Relaxed point defects in V12Al3C8 (P63/mcm)

Each is one defect in a periodic cell, named by the atoms that it adds and removes. Nearby atoms may have rearranged, and its site needn't be the most stable one. Unless it was free, the lattice is the bulk crystal's, which may come from another functional.

One interstitial Se atom (Al18C48SeV72), relaxed in r2SCAN with the lattice free:
139
Lattice="-7.5855 -4.3795 0 7.5855 -4.3795 0 0 0 22.6729" pbc="T T T"
V 1.641 -5.918 1.239
V 4.306 -4.379 1.239
V 1.641 -2.84 1.239
V -0.953 -7.105 1.314
V -3.421 -5.927 1.258
V -5.675 -4.379 1.314
V -0.74 -4.379 1.258
V -3.421 -2.831 1.258
V -0.953 -1.653 1.314
C 0.851 -7.287 2.438
C 3.373 -5.839 2.42
C 0.844 -4.379 2.42
C 5.887 -4.379 2.438
C 3.373 -2.919 2.42
C 0.851 -1.472 2.438
C -1.717 -5.783 2.488
C -4.149 -4.379 2.488
C -1.717 -2.975 2.488
V 2.526 -7.288 3.547
V 0.012 -5.836 3.547
V 5.05 -5.831 3.547
V -2.527 -4.379 3.523
V 2.53 -4.379 3.454
V 0.012 -2.922 3.547
V 5.05 -2.927 3.547
V 2.526 -1.47 3.547
V 0.001 0 3.486
Al -0.831 -7.318 5.676
Al -3.367 -5.834 5.688
Al 1.701 -5.815 5.681
Al -5.921 -4.379 5.676
Al -0.848 -4.379 5.688
Al 4.187 -4.379 5.681
Al -3.367 -2.925 5.688
Al 1.701 -2.944 5.681
Al -0.831 -1.44 5.676
V -2.527 -7.298 7.801
V -5.055 -5.839 7.801
V 0 -5.839 7.801
V -5.055 -2.92 7.801
V 0 -2.92 7.801
V -2.527 -1.46 7.801
V -2.527 -4.379 7.879
V 2.53 -4.379 7.883
V 0.001 0 7.881
C 0.843 -7.301 8.916
C -1.686 -5.837 8.916
C 3.371 -5.837 8.916
C -4.211 -4.379 8.916
C 0.846 -4.379 8.916
C 5.903 -4.379 8.916
C -1.686 -2.921 8.916
C 3.371 -2.921 8.916
C 0.843 -1.458 8.916
V -0.899 -7.2 10.089
V -3.427 -5.938 10.088
V 1.629 -5.938 10.088
V -5.784 -4.379 10.089
V -0.728 -4.379 10.088
V 4.33 -4.379 10.088
V -3.427 -2.821 10.088
V 1.629 -2.82 10.088
V -0.899 -1.559 10.089
C 0.001 -5.839 11.318
C -5.056 -2.919 11.318
C 0.001 -2.92 11.318
C 5.058 -2.919 11.318
C -2.528 -1.46 11.318
C 2.53 -1.46 11.318
V 0.901 -7.2 12.548
V -1.627 -5.938 12.549
V 3.429 -5.938 12.549
V -4.328 -4.379 12.549
V 0.73 -4.379 12.549
V 5.786 -4.379 12.548
V -1.627 -2.82 12.549
V 3.429 -2.821 12.549
V 0.901 -1.559 12.548
C -0.841 -7.301 13.721
C -3.369 -5.837 13.721
C 1.688 -5.837 13.721
C -5.901 -4.379 13.721
C -0.844 -4.379 13.721
C 4.213 -4.379 13.721
C -3.369 -2.921 13.721
C 1.688 -2.921 13.721
C -0.841 -1.458 13.721
V 0.002 -5.839 14.836
V -2.527 -4.379 14.754
V 2.53 -4.379 14.758
V -5.056 -2.919 14.836
V 0.002 -2.92 14.836
V 5.057 -2.92 14.836
V -2.528 -1.459 14.836
V 2.529 -1.46 14.836
V 0.001 0 14.756
Al 3.369 -5.834 16.949
Al 0.85 -4.379 16.949
Al 3.369 -2.925 16.949
Al 0.833 -7.318 16.961
Al -1.699 -5.815 16.956
Al -4.185 -4.379 16.956
Al 5.923 -4.379 16.961
Al -1.699 -2.944 16.956
Al 0.833 -1.44 16.961
V -2.524 -7.288 19.09
V -5.048 -5.831 19.09
V -0.01 -5.836 19.09
V 2.53 -4.379 19.113
V -5.048 -2.927 19.09
V -0.01 -2.922 19.09
V -2.524 -1.47 19.09
V -2.527 -4.379 19.183
V 0.001 0 19.15
C 1.719 -5.783 20.148
C 4.151 -4.379 20.148
C 1.719 -2.975 20.148
C -0.849 -7.287 20.199
C -3.37 -5.839 20.217
C -5.884 -4.379 20.199
C -0.842 -4.379 20.217
C -3.37 -2.919 20.217
C -0.849 -1.472 20.199
V 0.956 -7.105 21.323
V 5.677 -4.379 21.323
V 0.956 -1.653 21.323
V -1.639 -5.918 21.398
V 3.423 -5.927 21.379
V -4.304 -4.379 21.398
V 0.742 -4.379 21.379
V -1.639 -2.84 21.398
V 3.423 -2.831 21.379
C 0.001 -5.809 22.655
C -5.03 -2.904 22.655
C 0.001 -2.95 22.655
C 5.032 -2.904 22.655
C -2.554 -1.475 22.655
C 2.556 -1.475 22.655
Se 0.001 0 22.655
